Relaxed structures from a DFT study of C on O's site in a stack of amorphous HfO2 between Ru(0001) electrodes

They can include metastable forms and reference structures, such as a clean host or a free molecule. Learned potentials proposed many of the starting structures, and made any amorphous part.

A periodic cell (CHf43O85Ru75), relaxed in r2SCAN:
204
Lattice="9.7515 0 0 0.3751 9.7442 0 0.8912 0.2495 27.3937" pbc="T T T"
Ru 9.42 0.472 0.016
Ru 2.266 1.088 0.013
Ru 7.536 2.424 0.02
Ru 2.96 3.614 -0.001
Ru 5.731 4.304 0.011
Ru 9.036 7.529 0.011
Ru 0.368 2.976 0.11
Ru 8.274 4.934 0.058
Ru 3.788 0.642 2.027
Ru 6.402 1.297 2.012
Ru 4.533 3.246 2.026
Ru 2.658 5.216 1.993
Ru 5.274 5.873 2
Ru 7.898 6.494 2.033
Ru 0.786 7.133 2.012
Ru 3.423 7.791 1.987
Ru 6.045 8.452 1.99
Ru 8.647 9.089 2.04
Ru 1.55 9.743 2.03
Ru 9.028 1.941 2.109
Ru 1.904 2.593 2.135
Ru 7.162 3.886 2.145
Ru 9.789 4.556 2.118
Ru 9.404 0.429 4.199
Ru 2.294 1.082 4.199
Ru 4.913 1.733 4.186
Ru 7.517 2.374 4.207
Ru 0.406 3.045 4.227
Ru 3.031 3.723 4.192
Ru 5.643 4.374 4.165
Ru 8.278 5.008 4.187
Ru 1.171 5.658 4.193
Ru 3.788 6.301 4.166
Ru 6.394 6.959 4.183
Ru 9.039 7.607 4.17
Ru 1.922 8.252 4.172
Ru 4.539 8.898 4.182
Ru 7.149 9.544 4.182
Ru 9.013 1.964 6.303
Ru 1.897 2.632 6.34
Ru 4.537 3.272 6.269
Ru 7.146 3.927 6.343
Ru 9.759 4.575 6.335
Ru 2.663 5.26 6.302
Ru 5.268 5.877 6.344
Ru 7.91 6.525 6.264
Ru 0.765 7.211 6.279
Ru 3.392 7.822 6.335
Ru 6.002 8.499 6.342
Ru 1.521 9.788 6.341
Ru 3.767 0.673 6.36
Ru 6.393 1.338 6.37
Ru 8.639 9.127 6.372
Ru 9.391 0.469 8.378
Ru 4.896 1.838 8.389
Ru 7.526 2.447 8.409
Ru 3.01 3.761 8.371
Ru 5.646 4.352 8.379
Ru 8.23 5.033 8.368
Ru 1.136 5.682 8.41
Ru 6.444 7.015 8.372
Ru 9.02 7.569 8.386
Ru 1.89 8.247 8.371
Ru 4.497 8.926 8.412
Ru 2.295 1.109 8.465
Ru 10.122 3.061 8.513
Ru 3.816 6.321 8.497
Ru 7.093 9.632 8.458
C 1.581 4.302 9.712
O 7.64 7.028 10.157
O 9.217 2.332 10.47
O 6.599 0.175 10.591
O 2.345 1.41 10.605
O 3.813 5.989 10.755
Hf 2.21 7.19 10.935
Hf 5.904 6.06 10.986
Hf 3.017 3.27 11.152
Hf 9.478 4.34 11.159
Hf 4.963 9.83 11.211
O 7.333 4.672 11.523
Hf 8.1 8.533 11.5
O 10.031 9.072 11.521
O 10.281 6.216 11.598
Hf 0.634 1.186 11.699
O 4.636 2.049 11.67
O 3.159 8.819 11.669
O 5.889 7.981 11.835
O 1.206 3.248 12.189
O 3.606 3.964 12.966
O 8.139 6.953 13.028
O 5.497 5.8 13.057
O 2.331 6.972 13.171
O 9.214 4.528 13.273
O 4.478 0.152 13.409
O 9.178 1.651 13.407
O 7.627 9.341 13.426
O 1.97 1.22 13.464
Hf 7.229 4.674 13.604
Hf 10.097 6.474 13.691
Hf 4.63 2.314 13.793
Hf 2.915 8.984 13.766
O 6.469 2.898 13.862
Hf 6.301 7.76 13.913
Hf 3.633 5.659 14.291
Hf 0.805 2.873 14.373
O 10.468 8.559 14.418
O 1.622 4.9 14.529
O 4.378 7.637 14.588
Hf 8.465 0.419 14.838
O 6.919 6.051 15.115
O 4.432 4.132 15.304
O 9.107 3.782 15.62
O 4.392 1.515 15.692
O 9.605 6.469 15.786
O 2.794 9.314 15.794
O 6.497 8.525 15.866
O 10.032 1.281 15.97
O 7.422 1.443 16.24
O 1.998 3.001 16.19
O 2.592 6.61 16.169
Hf 1.187 8.214 16.502
O 8.901 8.768 16.523
Hf 4.74 9.354 16.468
Hf 1.224 4.977 16.633
Hf 7.672 6.949 16.757
Hf 4.073 3.108 16.979
Hf 8.038 3.238 17.188
O 5.372 6.352 17.635
Hf 1.088 1.787 17.802
O 5.972 3.448 17.771
O 3.076 4.651 17.828
O 7.927 5.242 17.879
O 5.562 0.536 17.984
Hf 7.904 9.886 17.975
O 10.053 3.756 18.068
O 1.007 6.517 18.08
O 3.915 8.611 18.089
O 3.096 1.679 18.239
O 1.138 9.487 18.183
Hf 3.36 6.667 18.332
O 8.561 1.83 18.54
O 7.52 7.976 18.529
Hf 6.067 5.112 19.003
Hf 4.407 0.725 19.667
Hf 9.672 5.411 19.728
O 4.358 5.972 20.025
O 2.48 7.492 20.012
O 8.66 9.652 20.084
O 7.4 6.041 20.244
Hf 1.072 8.917 20.218
O 1.624 4.767 20.345
O 10.453 1.476 20.416
O 8.503 3.846 20.391
O 5.601 8.692 20.393
O 9.565 7.339 20.469
O 6.199 1.394 20.645
O 5.65 4.009 20.695
Hf 7.508 8.003 20.714
Hf 8.386 1.907 20.837
O 3.262 9.663 20.776
O 3.653 2.401 20.872
Hf 3.312 4.497 21.295
Hf 4.065 7.716 21.35
Hf 7.081 4.963 22.006
Hf 2.049 1.382 22.052
Hf 5.368 2.374 22.243
O 5.955 6.804 22.164
O 1.289 9.217 22.232
O 3.013 6.19 22.41
O 7.343 2.963 22.496
O 8.924 5.602 22.506
O 2.066 3.39 22.686
O 7.744 8.554 22.74
O 8.943 1.249 22.773
O 4.014 1.112 22.998
O 4.792 4.191 22.951
O 4.12 8.305 23.338
Hf 9.462 9.075 23.579
O 6.972 5.318 24.111
O 10.39 7.362 24.067
Hf 6.203 7.452 24.115
O 1.748 1.254 24.154
Hf 2.668 6.877 24.268
Hf 8.021 2.189 24.411
O 6.013 2.346 24.498
O 9.391 3.644 24.486
Hf 9.15 5.765 24.459
Hf 1.674 3.234 24.672
Hf 3.932 9.945 24.737
Hf 5.348 4.284 24.961
O 4.612 6.301 25.034
O 1.62 5.317 25.055
O 8.476 0.376 25.196
O 7.953 7.37 25.182
O 5.706 9.091 25.236
O 3.562 3.486 25.334
O 2.623 8.568 25.36
Ru 5.841 2.005 27.335
Ru 1.974 5.794 27.314
Ru 4.678 6.468 27.277
Ru 7.389 7.152 27.288
Ru 5.47 9.138 27.313
Ru 8.124 9.822 27.307
Ru 2.789 8.493 27.376

A periodic cell (CHf43O85Ru75), relaxed in r2SCAN:
204
Lattice="9.7515 0 0 0.3751 9.7442 0 0.8912 0.2495 27.3937" pbc="T T T"
Ru 9.625 0.5 0.021
Ru 2.449 1.121 0.009
Ru 7.73 2.45 0
Ru 3.133 3.647 0.011
Ru 9.239 7.572 0.014
Ru 2.071 8.262 0.003
Ru 0.56 3.002 0.124
Ru 8.471 4.977 0.055
Ru 1.377 0.038 2.029
Ru 4 0.675 2.02
Ru 6.605 1.328 1.996
Ru 4.738 3.274 2.02
Ru 2.866 5.246 1.993
Ru 5.481 5.9 1.982
Ru 8.098 6.532 2.021
Ru 0.983 7.159 2.026
Ru 3.639 7.825 1.982
Ru 6.245 8.482 1.958
Ru 8.85 9.123 2.041
Ru 9.229 1.966 2.108
Ru 7.367 3.917 2.099
Ru 9.99 4.585 2.131
Ru 2.116 2.618 2.156
Ru 5.866 4.393 4.15
Ru 2.135 8.28 4.149
Ru 9.618 0.462 4.205
Ru 2.523 1.128 4.21
Ru 5.139 1.767 4.202
Ru 7.732 2.406 4.215
Ru 0.628 3.064 4.214
Ru 3.262 3.746 4.193
Ru 8.499 5.04 4.195
Ru 1.39 5.683 4.18
Ru 4.013 6.333 4.153
Ru 6.61 6.99 4.169
Ru 9.261 7.636 4.181
Ru 4.773 8.937 4.174
Ru 7.362 9.581 4.187
Ru 2.892 5.275 6.247
Ru 1.383 0.065 6.299
Ru 4.766 3.309 6.327
Ru 7.374 3.952 6.31
Ru 10.009 4.6 6.317
Ru 5.505 5.887 6.327
Ru 8.13 6.571 6.258
Ru 1.011 7.212 6.322
Ru 3.639 7.862 6.251
Ru 8.856 9.166 6.338
Ru 4.01 0.715 6.368
Ru 6.631 1.351 6.4
Ru 9.25 1.996 6.362
Ru 2.145 2.664 6.365
Ru 6.243 8.518 6.357
Ru 8.553 5.086 8.318
Ru 2.124 8.328 8.349
Ru 9.65 0.459 8.376
Ru 5.121 1.853 8.425
Ru 0.624 3.104 8.377
Ru 5.911 4.371 8.383
Ru 4.102 6.428 8.422
Ru 6.686 6.984 8.39
Ru 9.314 7.625 8.353
Ru 4.712 8.94 8.412
Ru 2.477 1.158 8.483
Ru 7.804 2.48 8.502
Ru 3.296 3.798 8.487
Ru 1.379 5.75 8.454
Ru 7.326 9.607 8.519
C 2.959 5.402 9.691
O 7.361 6.664 10.367
O 1.988 1.312 10.577
O 8.309 2.53 10.564
O 6.996 9.659 10.643
Hf 8.819 4.502 11.016
O 3.162 5.67 11.025
Hf 1.686 7.464 10.955
Hf 2.82 3.107 11.056
Hf 5.57 5.939 11.077
Hf 9.798 1.384 11.242
Hf 4.937 9.665 11.205
O 0.815 3.384 11.418
O 9.981 9.038 11.488
O 9.772 6.432 11.55
Hf 8.063 8.209 11.568
O 4.376 1.879 11.651
O 6.872 4.526 11.679
O 3.092 8.737 11.695
O 5.709 7.836 11.879
O 3.268 3.833 12.919
O 9.024 4.457 13.124
O 5.208 5.704 13.137
O 1.991 6.929 13.147
O 7.87 6.794 13.187
O 9.132 1.538 13.295
O 7.495 9.196 13.4
O 4.719 9.792 13.482
O 2.038 1.426 13.657
Hf 9.852 6.31 13.727
Hf 2.703 9.015 13.741
Hf 4.271 2.196 13.783
Hf 7.05 4.51 13.792
O 6.137 2.801 13.884
Hf 6.039 7.672 13.952
Hf 3.378 5.591 14.187
O 10.275 8.588 14.437
Hf 0.641 2.716 14.452
O 4.08 7.578 14.504
O 1.354 4.782 14.561
Hf 8.278 0.353 14.767
O 6.617 5.962 15.203
O 4.107 4.117 15.304
O 8.518 3.699 15.368
O 4.195 1.5 15.743
O 9.418 6.4 15.799
O 2.604 9.295 15.794
O 9.796 1.366 15.949
O 6.26 8.456 15.874
O 7.221 1.344 16.224
O 2.413 6.597 16.171
O 1.789 2.975 16.28
Hf 1.006 8.184 16.484
O 8.71 8.734 16.476
Hf 4.553 9.355 16.475
Hf 1.157 4.978 16.676
Hf 7.473 6.903 16.758
Hf 3.887 3.087 16.989
Hf 7.803 3.197 17.123
O 5.208 6.351 17.679
O 5.787 3.424 17.764
Hf 0.892 1.79 17.882
O 2.911 4.655 17.86
O 7.725 5.202 17.866
Hf 7.753 9.858 17.947
O 5.403 0.505 17.991
O 9.815 3.779 17.984
O 0.848 6.514 18.101
O 3.737 8.619 18.104
O 10.697 9.477 18.147
O 2.914 1.68 18.285
Hf 3.23 6.672 18.353
O 8.4 1.812 18.511
O 7.38 7.948 18.523
Hf 5.925 5.086 19.017
Hf 4.273 0.719 19.673
Hf 9.527 5.406 19.725
O 4.222 5.945 20.048
O 2.356 7.476 20.036
O 8.539 9.633 20.072
O 7.295 6.015 20.233
Hf 10.694 8.899 20.201
O 10.346 1.473 20.346
O 1.484 4.739 20.338
O 8.397 3.822 20.398
O 5.473 8.676 20.39
O 9.439 7.329 20.471
O 6.083 1.381 20.638
O 5.564 3.988 20.707
Hf 7.383 7.989 20.696
Hf 8.261 1.88 20.817
O 3.147 9.649 20.789
O 3.54 2.402 20.874
Hf 3.158 4.485 21.313
Hf 3.956 7.698 21.363
Hf 7.008 4.942 22
Hf 1.935 1.358 22.059
Hf 5.266 2.376 22.232
O 5.88 6.784 22.159
O 1.165 9.216 22.202
O 2.922 6.174 22.436
O 7.25 2.935 22.488
O 8.872 5.577 22.479
O 8.865 1.227 22.748
O 1.962 3.367 22.699
O 7.644 8.559 22.71
O 3.918 1.113 22.985
O 4.714 4.187 22.968
O 4.047 8.3 23.338
Hf 9.364 9.031 23.578
O 6.947 5.298 24.108
Hf 6.185 7.448 24.097
O 10.385 7.363 24.053
O 1.685 1.222 24.164
Hf 2.646 6.866 24.308
Hf 7.964 2.174 24.377
Hf 9.142 5.747 24.421
O 5.961 2.334 24.521
O 9.343 3.611 24.509
Hf 1.631 3.199 24.706
Hf 3.913 9.939 24.738
Hf 5.316 4.279 24.956
O 1.578 5.288 25.028
O 4.616 6.305 25.034
O 7.98 7.392 25.085
O 8.417 0.374 25.171
O 5.708 9.101 25.191
O 3.532 3.464 25.367
O 2.623 8.564 25.401
Ru 7.575 7.186 27.243
Ru 6.032 2.045 27.314
Ru 2.167 5.834 27.341
Ru 4.849 6.498 27.277
Ru 5.641 9.171 27.287
Ru 8.307 9.855 27.296
Ru 6.806 4.589 27.377

A periodic cell (CHf43O85Ru75), relaxed in r2SCAN:
204
Lattice="9.7515 0 0 0.3751 9.7442 0 0.8912 0.2495 27.3937" pbc="T T T"
Ru 9.372 0.375 0.007
Ru 2.228 1.015 0.018
Ru 7.489 2.339 0.028
Ru 5.686 4.225 0.011
Ru 8.228 4.853 0.044
Ru 8.987 7.444 0.003
Ru 0.324 2.88 0.102
Ru 3.746 0.554 2.025
Ru 6.358 1.205 2.018
Ru 4.489 3.156 2.021
Ru 2.616 5.128 1.975
Ru 5.229 5.786 1.997
Ru 7.855 6.404 2.024
Ru 0.737 7.045 2.004
Ru 3.38 7.704 1.986
Ru 6 8.359 1.984
Ru 8.604 8.999 2.042
Ru 1.497 9.658 2.025
Ru 8.983 1.844 2.108
Ru 1.863 2.502 2.125
Ru 7.122 3.792 2.121
Ru 9.741 4.465 2.102
Ru 5.603 4.273 4.146
Ru 1.869 8.154 4.144
Ru 9.358 0.328 4.204
Ru 2.251 0.99 4.198
Ru 4.867 1.637 4.186
Ru 7.475 2.276 4.206
Ru 0.361 2.943 4.192
Ru 2.989 3.622 4.168
Ru 8.245 4.91 4.191
Ru 1.121 5.559 4.165
Ru 3.744 6.206 4.152
Ru 6.352 6.86 4.182
Ru 8.999 7.503 4.181
Ru 4.501 8.801 4.18
Ru 7.108 9.443 4.185
Ru 2.608 5.137 6.231
Ru 8.978 1.855 6.328
Ru 1.851 2.522 6.332
Ru 4.492 3.177 6.282
Ru 7.097 3.822 6.306
Ru 9.739 4.47 6.338
Ru 5.231 5.771 6.334
Ru 7.863 6.422 6.28
Ru 0.74 7.082 6.333
Ru 3.341 7.724 6.305
Ru 1.484 9.676 6.327
Ru 3.728 0.571 6.355
Ru 6.349 1.227 6.362
Ru 5.961 8.385 6.353
Ru 8.598 9.016 6.367
Ru 3.007 3.598 8.344
Ru 8.217 4.912 8.345
Ru 9.369 0.318 8.389
Ru 4.869 1.743 8.383
Ru 7.47 2.336 8.385
Ru 10.032 2.899 8.402
Ru 5.644 4.268 8.396
Ru 1.015 5.586 8.422
Ru 3.789 6.271 8.419
Ru 6.385 6.874 8.404
Ru 8.966 7.459 8.405
Ru 1.85 8.171 8.371
Ru 4.447 8.802 8.425
Ru 7.058 9.524 8.44
Ru 2.276 1.053 8.47
C 2.559 5.094 9.506
O 7.679 7.009 10.206
O 9.334 2.586 10.4
O 6.609 0.123 10.55
O 2.561 1.451 10.6
Hf 2.512 6.95 10.958
Hf 3.301 3.348 11.141
Hf 9.478 4.536 11.084
Hf 6.081 5.983 11.169
Hf 5.025 9.844 11.179
O 9.935 9.382 11.33
O 0.651 6.367 11.482
Hf 8.144 8.561 11.534
Hf 0.74 1.356 11.573
O 4.863 2.115 11.626
O 3.303 8.751 11.558
O 7.533 4.634 11.656
O 3.958 5.554 11.668
O 1.399 3.481 11.899
O 5.963 7.929 11.923
O 8.283 7.02 13.021
O 2.387 7.085 13.122
O 9.522 4.662 13.227
O 5.868 5.67 13.223
O 2.004 1.265 13.305
O 9.352 1.924 13.327
O 3.463 3.548 13.256
O 4.548 0.198 13.361
O 7.699 9.41 13.469
Hf 10.23 6.643 13.665
Hf 3.007 9.04 13.669
Hf 4.876 2.205 13.767
O 6.692 2.873 13.928
Hf 7.586 4.62 13.858
Hf 3.828 5.611 13.883
Hf 6.444 7.71 14.057
Hf 1.134 3.107 14.165
O 0.829 8.774 14.271
O 4.443 7.526 14.398
O 1.802 5.146 14.593
Hf 8.542 0.697 14.721
O 7.196 6.135 15.242
O 4.557 4.467 15.338
O 8.984 3.838 15.46
O 4.499 1.71 15.692
O 9.762 6.657 15.654
O 3.023 9.422 15.669
O 6.464 8.566 15.928
O 10.17 1.187 15.994
O 1.995 3.151 16.106
O 7.465 1.525 16.2
Hf 1.222 8.663 16.366
O 8.915 8.91 16.418
Hf 4.881 9.588 16.532
Hf 1.233 5.192 16.699
O 2.358 7.031 16.656
Hf 4.046 3.37 16.88
Hf 8.05 6.954 16.904
Hf 8.013 3.312 17.161
O 5.355 6.461 17.722
Hf 1.127 1.923 17.778
O 5.876 3.481 17.794
O 2.988 4.876 17.805
Hf 7.598 0.217 17.932
O 10.009 3.766 17.916
O 7.744 5.191 17.862
O 5.669 0.69 18.036
O 9.923 6.417 18.092
O 3.122 1.851 18.191
O 4.02 8.901 18.176
O 1.145 9.617 18.214
Hf 3.522 6.909 18.313
O 8.524 1.921 18.548
O 7.569 8.072 18.537
Hf 6.023 5.136 19.016
Hf 4.366 0.782 19.632
Hf 9.587 5.528 19.932
O 2.403 7.564 19.921
O 4.305 6.031 20.081
O 8.658 9.729 20.08
Hf 1.036 9.016 20.244
O 1.582 4.785 20.329
O 7.337 6.142 20.258
O 8.384 3.913 20.365
O 5.538 8.732 20.414
O 10.409 1.562 20.475
O 6.166 1.408 20.696
O 5.592 4.038 20.705
O 9.53 7.458 20.653
Hf 7.464 8.114 20.708
Hf 8.33 1.976 20.828
O 3.211 9.716 20.771
O 3.613 2.438 20.891
Hf 3.271 4.547 21.28
Hf 3.993 7.762 21.364
Hf 6.983 5.012 21.999
Hf 2.026 1.439 22.066
O 5.867 6.841 22.198
Hf 5.324 2.398 22.255
O 1.288 9.283 22.267
O 8.891 5.568 22.448
O 2.932 6.235 22.403
O 7.301 3.017 22.504
O 2.036 3.442 22.713
O 8.849 1.249 22.766
O 7.685 8.572 22.774
O 3.978 1.135 23.023
O 4.771 4.24 22.956
O 4.061 8.326 23.363
Hf 9.434 9.091 23.573
O 10.346 7.35 24.007
O 6.948 5.358 24.102
Hf 6.172 7.486 24.122
O 1.708 1.291 24.171
Hf 2.625 6.886 24.276
Hf 7.987 2.202 24.392
Hf 9.106 5.771 24.409
O 5.983 2.362 24.499
O 9.349 3.662 24.491
Hf 1.641 3.261 24.692
Hf 3.866 9.949 24.741
Hf 5.324 4.306 24.956
O 4.572 6.311 25.044
O 1.569 5.34 25.082
O 8.486 0.394 25.208
O 7.933 7.37 25.199
O 3.537 3.521 25.322
O 5.656 9.11 25.251
O 2.529 8.58 25.36
Ru 5.783 1.929 27.33
Ru 1.93 5.723 27.311
Ru 4.631 6.409 27.275
Ru 7.342 7.071 27.279
Ru 5.423 9.061 27.317
Ru 8.075 9.739 27.313
Ru 3.808 3.782 27.384
Ru 2.74 8.419 27.371

A periodic cell (CHf43O85Ru75), relaxed in r2SCAN:
204
Lattice="9.7515 0 0 0.3751 9.7442 0 0.8912 0.2495 27.3937" pbc="T T T"
Ru 9.335 0.44 -0.002
Ru 2.196 1.072 0.012
Ru 7.455 2.4 0.026
Ru 5.655 4.287 0.015
Ru 8.194 4.911 0.039
Ru 8.95 7.499 -0.001
Ru 0.288 2.946 0.092
Ru 3.711 0.615 2.024
Ru 6.324 1.268 2.018
Ru 4.455 3.221 2.022
Ru 2.58 5.187 1.974
Ru 5.194 5.845 2.002
Ru 7.818 6.462 2.024
Ru 0.701 7.108 1.998
Ru 3.343 7.766 1.982
Ru 5.965 8.422 1.982
Ru 8.568 9.059 2.034
Ru 1.462 9.719 2.017
Ru 8.945 1.908 2.098
Ru 1.826 2.569 2.113
Ru 7.082 3.859 2.128
Ru 9.702 4.528 2.098
Ru 1.831 8.215 4.139
Ru 9.318 0.393 4.186
Ru 2.212 1.066 4.183
Ru 4.827 1.713 4.183
Ru 7.433 2.354 4.201
Ru 0.323 3.011 4.189
Ru 2.955 3.684 4.169
Ru 5.565 4.333 4.166
Ru 8.204 4.967 4.195
Ru 1.09 5.616 4.156
Ru 3.712 6.262 4.154
Ru 6.308 6.92 4.182
Ru 8.956 7.559 4.17
Ru 4.462 8.858 4.176
Ru 7.07 9.508 4.174
Ru 2.572 5.205 6.239
Ru 3.69 0.638 6.319
Ru 6.31 1.301 6.339
Ru 8.924 1.931 6.311
Ru 1.812 2.604 6.336
Ru 4.436 3.242 6.322
Ru 7.81 6.482 6.273
Ru 0.692 7.134 6.3
Ru 3.307 7.771 6.282
Ru 5.927 8.443 6.348
Ru 8.574 9.077 6.335
Ru 1.444 9.752 6.288
Ru 7.067 3.897 6.355
Ru 9.695 4.537 6.352
Ru 5.182 5.84 6.376
Ru 9.317 0.404 8.339
Ru 1.81 8.258 8.309
Ru 2.235 1.1 8.402
Ru 4.815 1.719 8.359
Ru 7.425 2.386 8.372
Ru 10 2.95 8.404
Ru 2.919 3.715 8.391
Ru 8.207 5.006 8.386
Ru 1.013 5.653 8.447
Ru 6.35 6.957 8.418
Ru 8.957 7.545 8.378
Ru 4.425 8.878 8.398
Ru 7.087 9.567 8.426
Ru 5.544 4.292 8.471
Ru 3.717 6.354 8.483
C 2.515 5.268 9.684
O 7.798 6.86 10.086
O 9.497 2.454 10.439
O 2.483 1.378 10.456
O 7.361 9.596 10.546
O 5.13 4.261 10.562
Hf 2.059 7.437 10.869
Hf 5.33 9.442 10.924
Hf 3.507 3.067 11.042
Hf 9.782 4.396 11.104
Hf 6.333 5.721 11.092
O 10.363 9.076 11.425
O 10.086 6.526 11.547
Hf 0.886 1.253 11.643
Hf 8.459 8.235 11.596
O 4.814 1.552 11.704
O 7.805 4.494 11.662
O 3.458 8.769 11.665
O 6.122 7.767 11.89
O 1.606 3.371 11.962
O 2.542 6.657 12.8
O 3.897 3.579 13.024
O 5.812 5.505 13.074
O 8.27 6.803 13.165
O 9.428 1.792 13.274
O 9.655 4.505 13.279
O 2.215 1.233 13.394
O 7.896 9.266 13.433
Hf 10.381 6.433 13.714
Hf 3.192 8.856 13.714
Hf 4.922 1.981 13.758
Hf 7.645 4.523 13.822
O 6.801 2.583 13.874
O 5.163 9.655 13.925
Hf 3.891 5.402 13.995
Hf 6.451 7.644 14.016
O 1.19 8.409 14.209
Hf 1.077 2.886 14.356
O 4.428 7.322 14.451
Hf 8.273 0.92 14.685
O 1.891 5.024 14.714
O 7.101 5.984 15.201
O 8.818 3.607 15.38
O 4.625 4.406 15.463
O 4.508 1.75 15.749
O 9.707 6.504 15.677
O 3.056 9.447 15.7
O 10.112 1.245 15.811
O 6.539 8.413 15.947
O 2.001 3.079 16.23
O 7.313 1.532 16.305
Hf 1.232 8.722 16.262
O 8.931 8.956 16.279
Hf 4.967 9.579 16.44
O 2.282 7.087 16.736
Hf 1.247 5.213 16.842
Hf 7.969 6.949 16.81
Hf 4.04 3.326 17
Hf 7.944 3.31 17.213
O 5.37 6.514 17.718
Hf 1.101 1.921 17.846
O 9.941 3.722 17.848
O 3.027 4.918 17.841
O 7.683 5.208 17.776
Hf 7.666 0.174 17.923
O 5.846 3.46 17.932
O 5.712 0.613 18.04
O 4.036 8.954 18.116
O 9.941 6.319 18.229
O 1.052 9.641 18.153
O 3.085 1.88 18.297
Hf 3.542 6.99 18.315
O 7.662 8.042 18.522
O 8.505 1.915 18.563
Hf 6.036 5.203 19.025
Hf 4.406 0.789 19.612
O 2.409 7.609 19.922
Hf 9.641 5.581 20.107
O 4.325 6.093 20.081
O 8.671 9.749 20.084
Hf 1.05 9.063 20.236
O 8.407 3.943 20.332
O 1.631 4.761 20.339
O 7.363 6.176 20.27
O 10.446 1.593 20.396
O 5.558 8.742 20.398
O 6.191 1.439 20.701
O 5.597 4.097 20.718
Hf 7.484 8.148 20.716
Hf 8.324 2.011 20.812
O 9.557 7.533 20.755
O 3.246 9.752 20.758
O 3.653 2.472 20.905
Hf 3.331 4.582 21.284
Hf 4.004 7.803 21.376
Hf 2.058 1.49 22.046
Hf 6.975 5.049 22.012
O 5.877 6.883 22.211
O 1.324 9.347 22.244
Hf 5.341 2.422 22.266
O 8.914 5.574 22.425
O 2.949 6.269 22.401
O 7.318 3.054 22.494
O 8.877 1.292 22.734
O 2.071 3.481 22.714
O 7.688 8.619 22.779
O 3.988 1.166 23.03
O 4.806 4.276 22.962
O 4.061 8.363 23.368
Hf 9.461 9.133 23.542
O 10.356 7.379 23.955
O 6.973 5.402 24.102
Hf 6.19 7.536 24.135
O 1.715 1.334 24.153
Hf 2.638 6.917 24.277
Hf 8.013 2.237 24.381
Hf 9.127 5.809 24.409
O 6.007 2.404 24.494
O 9.369 3.698 24.465
Hf 3.474 0.24 24.746
Hf 1.658 3.298 24.687
Hf 5.349 4.347 24.967
O 4.586 6.352 25.041
O 1.557 5.384 25.075
O 8.516 0.425 25.18
O 7.952 7.409 25.206
O 3.548 3.594 25.312
O 2.501 8.618 25.345
O 5.653 9.157 25.251
Ru 5.751 1.984 27.335
Ru 1.896 5.781 27.304
Ru 4.604 6.467 27.273
Ru 7.31 7.125 27.284
Ru 5.393 9.121 27.315
Ru 8.043 9.798 27.308
Ru 3.779 3.843 27.377
Ru 2.708 8.477 27.363
